Relaxed structures from a DFT study of the reaction CH3* + H* → CH4(g) (recombinative desorption) at two bonded surface atoms (Ge-CH3 and Ge-H) on otherwise H-covered Ge(110)

They can include metastable forms and reference structures, such as a clean host or a free molecule. Learned potentials proposed many of the starting structures, and made any amorphous part.

A slab (CGe60H26), relaxed in r2SCAN+rVV10 with the first 24 atoms held:
87
Lattice="12.0007 0 0 0 11.3144 0 0 0 25" pbc="T T F"
H 0 0.889 6
H 4 0.889 6
H 8.001 0.889 6
H 2 3.354 6
H 6 3.354 6
H 10.001 3.354 6
H 0 6.546 6
H 4 6.546 6
H 8.001 6.546 6
H 2 9.011 6
H 6 9.011 6
H 10.001 9.011 6
Ge 0 0 7.257
Ge 4 0 7.257
Ge 8.001 0 7.257
Ge 2 4.243 7.257
Ge 6 4.243 7.257
Ge 10.001 4.243 7.257
Ge 0 5.657 7.257
Ge 4 5.657 7.257
Ge 8.001 5.657 7.257
Ge 2 9.9 7.257
Ge 6 9.9 7.257
Ge 10.001 9.9 7.257
Ge 0 1.415 9.236
Ge 4 1.415 9.237
Ge 8 1.415 9.236
Ge 2.001 2.828 9.236
Ge 5.999 2.828 9.236
Ge 10 2.827 9.236
Ge 0.001 7.073 9.235
Ge 4 7.072 9.24
Ge 7.999 7.073 9.235
Ge 2.001 8.484 9.236
Ge 5.999 8.484 9.236
Ge 10.001 8.483 9.235
Ge 2.002 4.244 11.226
Ge 5.998 4.244 11.226
Ge 10 4.249 11.223
Ge 0.002 5.66 11.227
Ge 4 5.662 11.239
Ge 7.998 5.661 11.227
Ge 2 9.896 11.23
Ge 5.999 9.896 11.23
Ge 10 9.896 11.226
Ge -0.001 11.312 11.225
Ge 4 11.311 11.226
Ge 8.001 11.311 11.225
Ge 4 1.409 13.219
Ge 8.005 1.421 13.208
Ge 11.995 1.421 13.209
Ge 2 2.823 13.213
Ge 6 2.822 13.212
Ge 10 2.838 13.213
Ge 0 7.071 13.224
Ge 4 7.062 13.249
Ge 7.999 7.071 13.224
Ge 2.002 8.483 13.227
Ge 5.997 8.483 13.227
Ge 10 8.485 13.222
Ge 8.008 0.002 15.183
Ge 11.992 0.003 15.183
Ge 2.008 4.249 15.182
Ge 5.99 4.248 15.18
Ge 10 4.259 15.193
Ge 0.006 5.634 15.19
Ge 3.999 5.648 15.244
Ge 7.993 5.633 15.19
Ge 1.985 9.93 15.189
Ge 6.014 9.93 15.189
Ge 10 9.923 15.188
Ge 3.999 11.298 15.198
H 4 0.885 16.448
H 8.009 0.898 16.436
H 11.991 0.898 16.437
H 1.989 3.353 16.438
H 6.01 3.352 16.436
H 10 3.356 16.441
H 0.009 6.53 16.445
H 7.989 6.53 16.444
H 10.001 9.035 16.447
H 1.949 9.047 16.452
H 6.05 9.049 16.452
H 4 7.774 16.687
C 4.002 6.71 16.913
H 3.114 6.47 17.498
H 4.893 6.472 17.494
